Relaxed point defects in TiO4Sr2 (I4/mmm)

Each is one defect in a periodic cell, named by the atoms that it adds and removes. Nearby atoms may have rearranged, and its site needn't be the most stable one. Unless it was free, the lattice is the bulk crystal's, which may come from another functional.

La in place of one Sr atom (LaO36Sr17Ti9, charge +1), relaxed in r2SCAN+rVV10:
63
Lattice="-5.8142 -5.8142 -6.276 -5.8142 5.8142 -6.276 5.8142 -5.8142 -6.276" pbc="T T T"
O -3.96 -3.959 -14.553
Sr -1.942 -9.682 -14.377
La -5.811 -5.815 -14.369
Sr -1.945 -5.814 -14.387
Sr -5.816 -1.949 -14.387
Sr -1.942 -1.948 -14.378
O -1.945 -7.748 -12.585
O -1.946 -3.885 -12.585
O -7.749 -1.948 -12.578
O -3.881 -1.947 -12.578
O 0 -9.7 -12.536
O -3.895 -5.816 -12.528
O -5.816 -3.907 -12.54
Ti -3.871 -3.868 -12.516
O 0 -1.932 -12.535
O -9.699 -0.003 -12.527
O -1.93 -0.003 -12.527
Sr -1.923 -5.814 -10.726
Sr -9.695 -1.927 -10.735
Sr -5.815 -1.916 -10.725
Sr -1.935 -1.93 -10.736
O 0.001 -7.739 -10.583
O -3.867 -3.866 -10.566
O 0 -3.893 -10.583
O -7.732 -0.003 -10.582
O -3.896 -0.002 -10.582
O -0.002 0 -10.467
O -1.971 -5.816 -8.267
O 1.969 -5.816 -8.267
O -5.813 -1.969 -8.269
O -1.856 -1.858 -8.275
O 1.859 -1.86 -8.276
O -1.854 1.853 -8.276
O -5.814 1.966 -8.268
Sr -3.873 -3.868 -8.102
Sr -0.001 -3.864 -8.111
Sr -3.872 0 -8.11
Sr -3.873 3.867 -8.101
Ti -1.934 -5.812 -6.293
O 0 -5.817 -6.305
Ti 1.933 -5.812 -6.293
O -1.935 -3.87 -6.302
O 1.933 -3.869 -6.302
Ti -5.816 -1.934 -6.286
O -3.868 -1.935 -6.308
O 0 -1.914 -6.264
O -5.814 -0.002 -6.3
O -1.92 -0.003 -6.254
Ti -5.815 1.936 -6.285
O -3.87 1.929 -6.308
Ti -1.946 -1.943 -6.241
Ti 1.943 -1.943 -6.24
Ti -1.946 1.947 -6.24
Sr -3.881 -3.885 -4.46
Sr 3.879 -3.884 -4.461
Sr -3.894 0 -4.45
Sr -0.002 -3.897 -4.449
Sr -0.002 0 -4.429
O -1.948 -1.951 -4.29
O 1.947 -1.95 -4.289
O -1.949 1.947 -4.29
O 0 -0.001 -1.968
Ti 0 0.001 -0.035

La in place of one Sr atom (LaO36Sr17Ti9, charge +2, atomic moments summing to 0.9 μB), relaxed in r2SCAN+rVV10:
63
Lattice="-5.8142 -5.8142 -6.276 -5.8142 5.8142 -6.276 5.8142 -5.8142 -6.276" pbc="T T T"
O -7.666 -3.961 -14.557
O -3.964 -3.961 -14.558
Sr -1.947 -9.678 -14.389
Sr -1.94 -5.818 -14.394
Sr -1.948 -1.954 -14.389
Sr -5.814 -1.95 -14.394
O -1.948 -7.749 -12.589
O -3.899 -5.817 -12.551
O -5.815 -3.911 -12.562
O -1.947 -3.883 -12.59
O -7.751 -1.949 -12.583
O -3.879 -1.949 -12.582
O -0.001 -9.704 -12.548
Ti -3.861 -3.863 -12.523
O -0.001 -1.929 -12.547
O -9.705 -0.002 -12.535
O -1.925 -0.002 -12.535
Sr -1.922 -5.815 -10.733
Sr -9.702 -1.921 -10.747
Sr -5.816 -1.916 -10.732
Sr -1.927 -1.92 -10.747
O -0.002 -7.747 -10.593
O -7.746 -3.879 -10.579
O -3.884 -3.881 -10.579
O -0.001 -3.887 -10.593
O -7.743 -0.002 -10.592
O -3.888 -0.003 -10.592
O -0.001 -0.001 -10.448
O -1.978 -5.816 -8.269
O 1.976 -5.818 -8.269
O -5.816 -1.976 -8.272
O -1.85 -1.855 -8.282
O 1.847 -1.857 -8.282
O -5.815 1.97 -8.272
Sr -3.869 -3.864 -8.113
Sr 0 -3.87 -8.118
Sr -3.874 -0.005 -8.117
La -0.002 -0.004 -8.095
Sr -3.869 3.858 -8.113
Ti -1.933 -5.819 -6.301
O -0.001 -5.815 -6.31
Ti 1.931 -5.815 -6.298
O -1.937 -3.87 -6.307
O 1.935 -3.87 -6.306
Ti -5.814 -1.934 -6.287
O -3.869 -1.935 -6.312
O -0.002 -1.908 -6.286
O -5.815 -0.002 -6.307
O -1.919 -0.002 -6.273
Ti -5.815 1.929 -6.29
O -3.869 1.932 -6.313
Ti -1.954 -1.958 -6.244
Ti 1.954 -1.955 -6.246
Ti -1.955 1.948 -6.246
Sr -3.889 -3.901 -4.471
Sr -0.001 -3.905 -4.455
Sr 3.889 -3.899 -4.471
Sr -3.894 -0.001 -4.456
Sr -0.001 -0.003 -4.447
O -1.933 -1.94 -4.302
O 1.929 -1.939 -4.304
O -0.001 -0.003 -1.99
Ti -0.001 -0.003 -0.091
